Relaxed structures: Fm-3m HoN(100) on Pm-3m BaSnO3(110)

6 cells of HoN(100) on 3 of BaSnO3(110), with [011] along [1-11]; the film is strained by +4.2% and −1.7% in the plane and −0.4% along its normal. The learned potential PET-MAD placed the film on the substrate, for up to three pairs of terminations. DFT then relaxed up to 6 Å on each side of the interface, with the rest of the substrate held and the rest of the film rigid, and the same atoms of each slab alone.

The interface (21 Ba, 60 Ho, 60 N, 63 O and 21 Sn atoms), relaxed in r2SCAN+rVV10:
225
Lattice="4.1233 5.8312 0 -8.2465 5.8312 0 0 0 57.6" pbc="T T F"
O -6.184 4.471 6.959
O -2.061 4.47 6.959
O 2.063 4.471 6.959
Ba -4.122 5.684 7.968
Ba 0.001 5.684 7.968
Ba -4.122 11.515 7.968
O 0.001 2.621 8.111
O -4.122 8.452 8.111
O 0.001 8.452 8.111
Sn -2.06 2.974 8.209
Sn 2.063 2.974 8.209
Sn -2.06 8.805 8.209
O -6.185 7.136 9.407
O -2.061 7.136 9.407
O 2.062 7.136 9.407
O -2.065 4.23 9.78
O 2.058 4.23 9.78
O -2.065 10.061 9.78
O -0.001 0.017 11.039
Sn -6.185 5.826 11.043
O -4.124 5.848 11.039
Sn -2.062 5.826 11.043
O -0.001 5.848 11.039
Sn 2.061 5.826 11.043
Ba -0.002 2.889 11.089
Ba -4.126 8.72 11.089
Ba -0.003 8.72 11.089
O -2.062 1.458 12.512
O -6.185 4.373 12.512
O -2.062 4.373 12.512
O 2.062 4.373 12.512
O -6.185 7.289 12.512
O -2.062 7.289 12.512
Ba 0 0 13.969
O -4.123 2.916 13.969
Sn -2.062 2.916 13.969
O 0 2.916 13.969
Sn 2.062 2.916 13.969
Ba -4.123 5.831 13.969
Ba 0 5.831 13.969
O -4.123 8.747 13.969
Sn -2.062 8.747 13.969
O -2.062 1.458 15.427
O -6.185 4.373 15.427
O -2.062 4.373 15.427
O 2.062 4.373 15.427
O -6.185 7.289 15.427
O -2.062 7.289 15.427
O 0 0 16.885
Ba -4.123 2.916 16.885
Ba 0 2.916 16.885
Sn -6.185 5.831 16.885
O -4.123 5.831 16.885
Sn -2.062 5.831 16.885
O 0 5.831 16.885
Sn 2.062 5.831 16.885
Ba -4.123 8.747 16.885
O -2.062 1.458 18.343
O -6.185 4.373 18.343
O -2.062 4.373 18.343
O 2.062 4.373 18.343
O -6.185 7.289 18.343
O -2.062 7.289 18.343
Ba 0 0 19.801
O -4.123 2.916 19.801
Sn -2.062 2.916 19.801
O 0 2.916 19.801
Sn 2.062 2.916 19.801
Ba -4.123 5.831 19.801
Ba 0 5.831 19.801
O -4.123 8.747 19.801
Sn -2.062 8.747 19.801
O -2.062 1.458 21.258
O -6.185 4.373 21.258
O -2.062 4.373 21.258
O 2.062 4.373 21.258
O -6.185 7.289 21.258
O -2.062 7.289 21.258
Ba -4.051 2.915 22.711
Sn -2.058 5.827 22.711
Sn 2.06 5.834 22.747
Sn -6.185 5.855 22.708
O -4.138 5.9 22.702
O 0.031 5.897 22.722
Ba -4.148 8.73 22.677
O -0.015 0.029 22.761
Ba -0.055 2.933 22.763
O -2.102 4.319 24.017
O 2.007 4.253 24.024
O -1.967 10.117 24.052
O -2.025 7.237 24.259
O -6.216 7.304 24.251
O -2.049 1.484 24.486
Ba -4.141 5.697 25.51
Ba -0.098 5.605 25.62
Ba -8.08 5.983 25.613
O -4.126 8.415 25.632
Sn -2.103 8.751 25.57
Sn 2.194 3.133 25.717
Sn -2.19 2.675 26.212
O 0.235 2.795 26.234
O -0.2 8.263 26.224
O -2.207 4.595 26.629
O 2.26 4.91 26.636
O -2.28 10.273 26.77
N -2.06 2.195 28.279
Ho 0.362 2.792 28.649
Ho 2.293 5.683 28.687
Ho -0.382 7.811 28.702
Ho -3.147 9.666 28.717
Ho -2.391 4.954 28.774
N -0.008 5.38 28.827
N -7.568 6.284 28.828
N -2.712 7.277 28.767
N -5.55 9.01 28.845
Ho -5.206 6.689 28.883
N -4.655 4.38 28.956
N 0.271 2.842 31.11
Ho -0.023 5.29 31.114
N 2.39 5.78 31.136
Ho -7.628 6.248 31.129
N -5.155 6.762 31.148
N -0.329 7.746 31.124
Ho -5.531 9.173 31.141
N -3.126 9.647 31.146
Ho -2.073 2.392 31.21
Ho -4.817 4.306 31.159
N -2.371 4.773 31.183
Ho -2.75 7.278 31.157
N -2.077 2.378 33.547
Ho 0.328 2.863 33.547
N -4.826 4.321 33.547
Ho -2.421 4.807 33.547
N -0.015 5.293 33.547
Ho 2.39 5.779 33.547
N -7.575 6.265 33.547
Ho -5.17 6.751 33.547
N -2.764 7.237 33.547
Ho -0.359 7.723 33.547
N -5.513 9.181 33.547
Ho -3.108 9.667 33.547
Ho -2.077 2.378 35.96
N 0.328 2.863 35.96
Ho -4.826 4.321 35.96
N -2.421 4.807 35.96
Ho -0.015 5.293 35.96
N 2.39 5.779 35.96
Ho -7.575 6.265 35.96
N -5.17 6.751 35.96
Ho -2.764 7.237 35.96
N -0.359 7.723 35.96
Ho -5.513 9.181 35.96
N -3.108 9.667 35.96
N -2.077 2.378 38.373
Ho 0.328 2.863 38.373
N -4.826 4.321 38.373
Ho -2.421 4.807 38.373
N -0.015 5.293 38.373
Ho 2.39 5.779 38.373
N -7.575 6.265 38.373
Ho -5.17 6.751 38.373
N -2.764 7.237 38.373
Ho -0.359 7.723 38.373
N -5.513 9.181 38.373
Ho -3.108 9.667 38.373
Ho -2.077 2.378 40.786
N 0.328 2.863 40.786
Ho -4.826 4.321 40.786
N -2.421 4.807 40.786
Ho -0.015 5.293 40.786
N 2.39 5.779 40.786
Ho -7.575 6.265 40.786
N -5.17 6.751 40.786
Ho -2.764 7.237 40.786
N -0.359 7.723 40.786
Ho -5.513 9.181 40.786
N -3.108 9.667 40.786
N -2.077 2.378 43.199
Ho 0.328 2.863 43.199
N -4.826 4.321 43.199
Ho -2.421 4.807 43.199
N -0.015 5.293 43.199
Ho 2.39 5.779 43.199
N -7.575 6.265 43.199
Ho -5.17 6.751 43.199
N -2.764 7.237 43.199
Ho -0.359 7.723 43.199
N -5.513 9.181 43.199
Ho -3.108 9.667 43.199
Ho -2.077 2.378 45.612
N 0.328 2.863 45.612
Ho -4.826 4.321 45.612
N -2.421 4.807 45.612
Ho -0.015 5.293 45.612
N 2.39 5.779 45.612
Ho -7.575 6.265 45.612
N -5.17 6.751 45.612
Ho -2.764 7.237 45.612
N -0.359 7.723 45.612
Ho -5.513 9.181 45.612
N -3.108 9.667 45.612
N -2.08 2.378 48.082
Ho 0.331 2.863 48.063
N -4.829 4.322 48.082
Ho -2.418 4.807 48.063
N -0.019 5.294 48.082
Ho 2.393 5.779 48.063
N -7.578 6.266 48.082
Ho -5.167 6.75 48.063
N -2.767 7.238 48.082
Ho -0.356 7.722 48.063
N -5.516 9.181 48.082
Ho -3.105 9.666 48.063
Ho -2.077 2.375 50.434
N 0.326 2.862 50.399
Ho -4.826 4.319 50.434
N -2.423 4.806 50.399
Ho -0.016 5.291 50.434
N 2.388 5.778 50.399
Ho -7.575 6.263 50.434
N -5.172 6.75 50.399
Ho -2.764 7.235 50.434
N -0.361 7.721 50.399
Ho -5.513 9.178 50.434
N -3.11 9.665 50.399

The strained slab of Fm-3m HoN(100) alone (60 Ho and 60 N atoms), relaxed in r2SCAN+rVV10:
120
Lattice="4.1233 5.8312 0 -8.2465 5.8312 0 0 0 35.84" pbc="T T F"
Ho 0.334 2.938 7.148
Ho -2.415 4.881 7.148
Ho 2.395 5.854 7.148
Ho -5.164 6.825 7.148
Ho -0.354 7.797 7.148
Ho -3.103 9.741 7.148
N -2.072 2.454 7.185
N -4.821 4.398 7.185
N -0.01 5.37 7.185
N -7.569 6.342 7.185
N -2.759 7.314 7.185
N -5.508 9.258 7.185
Ho -2.072 2.452 9.484
N 0.333 2.939 9.463
Ho -4.821 4.395 9.484
N -2.415 4.883 9.463
Ho -0.01 5.368 9.484
N 2.395 5.855 9.463
Ho -7.569 6.34 9.484
N -5.164 6.826 9.463
Ho -2.759 7.311 9.484
N -0.354 7.798 9.463
Ho -5.508 9.255 9.484
N -3.103 9.742 9.463
N -2.072 2.453 11.89
Ho 0.333 2.938 11.89
N -4.821 4.396 11.89
Ho -2.415 4.882 11.89
N -0.01 5.368 11.89
Ho 2.395 5.854 11.89
N -7.569 6.34 11.89
Ho -5.164 6.826 11.89
N -2.759 7.312 11.89
Ho -0.354 7.798 11.89
N -5.508 9.256 11.89
Ho -3.103 9.742 11.89
Ho -2.072 2.453 14.303
N 0.333 2.938 14.303
Ho -4.821 4.396 14.303
N -2.415 4.882 14.303
Ho -0.01 5.368 14.303
N 2.395 5.854 14.303
Ho -7.569 6.34 14.303
N -5.164 6.826 14.303
Ho -2.759 7.312 14.303
N -0.354 7.798 14.303
Ho -5.508 9.256 14.303
N -3.103 9.742 14.303
N -2.072 2.453 16.716
Ho 0.333 2.938 16.716
N -4.821 4.396 16.716
Ho -2.415 4.882 16.716
N -0.01 5.368 16.716
Ho 2.395 5.854 16.716
N -7.569 6.34 16.716
Ho -5.164 6.826 16.716
N -2.759 7.312 16.716
Ho -0.354 7.798 16.716
N -5.508 9.256 16.716
Ho -3.103 9.742 16.716
Ho -2.072 2.453 19.128
N 0.333 2.938 19.128
Ho -4.821 4.396 19.128
N -2.415 4.882 19.128
Ho -0.01 5.368 19.128
N 2.395 5.854 19.128
Ho -7.569 6.34 19.128
N -5.164 6.826 19.128
Ho -2.759 7.312 19.128
N -0.354 7.798 19.128
Ho -5.508 9.256 19.128
N -3.103 9.742 19.128
N -2.072 2.453 21.541
Ho 0.333 2.938 21.541
N -4.821 4.396 21.541
Ho -2.415 4.882 21.541
N -0.01 5.368 21.541
Ho 2.395 5.854 21.541
N -7.569 6.34 21.541
Ho -5.164 6.826 21.541
N -2.759 7.312 21.541
Ho -0.354 7.798 21.541
N -5.508 9.256 21.541
Ho -3.103 9.742 21.541
Ho -2.072 2.453 23.954
N 0.333 2.938 23.954
Ho -4.821 4.396 23.954
N -2.415 4.882 23.954
Ho -0.01 5.368 23.954
N 2.395 5.854 23.954
Ho -7.569 6.34 23.954
N -5.164 6.826 23.954
Ho -2.759 7.312 23.954
N -0.354 7.798 23.954
Ho -5.508 9.256 23.954
N -3.103 9.742 23.954
N -2.075 2.453 26.424
Ho 0.336 2.938 26.406
N -4.824 4.397 26.424
Ho -2.413 4.882 26.406
N -0.013 5.369 26.424
Ho 2.398 5.854 26.406
N -7.573 6.341 26.424
Ho -5.161 6.825 26.406
N -2.762 7.313 26.424
Ho -0.351 7.797 26.406
N -5.511 9.257 26.424
Ho -3.1 9.741 26.406
N 0.331 2.937 28.741
N -2.417 4.881 28.741
N 2.393 5.853 28.741
N -5.166 6.825 28.741
N -0.356 7.796 28.741
N -3.105 9.74 28.741
Ho -2.072 2.45 28.777
Ho -4.821 4.394 28.777
Ho -0.01 5.366 28.777
Ho -7.57 6.338 28.777
Ho -2.759 7.31 28.777
Ho -5.508 9.253 28.777
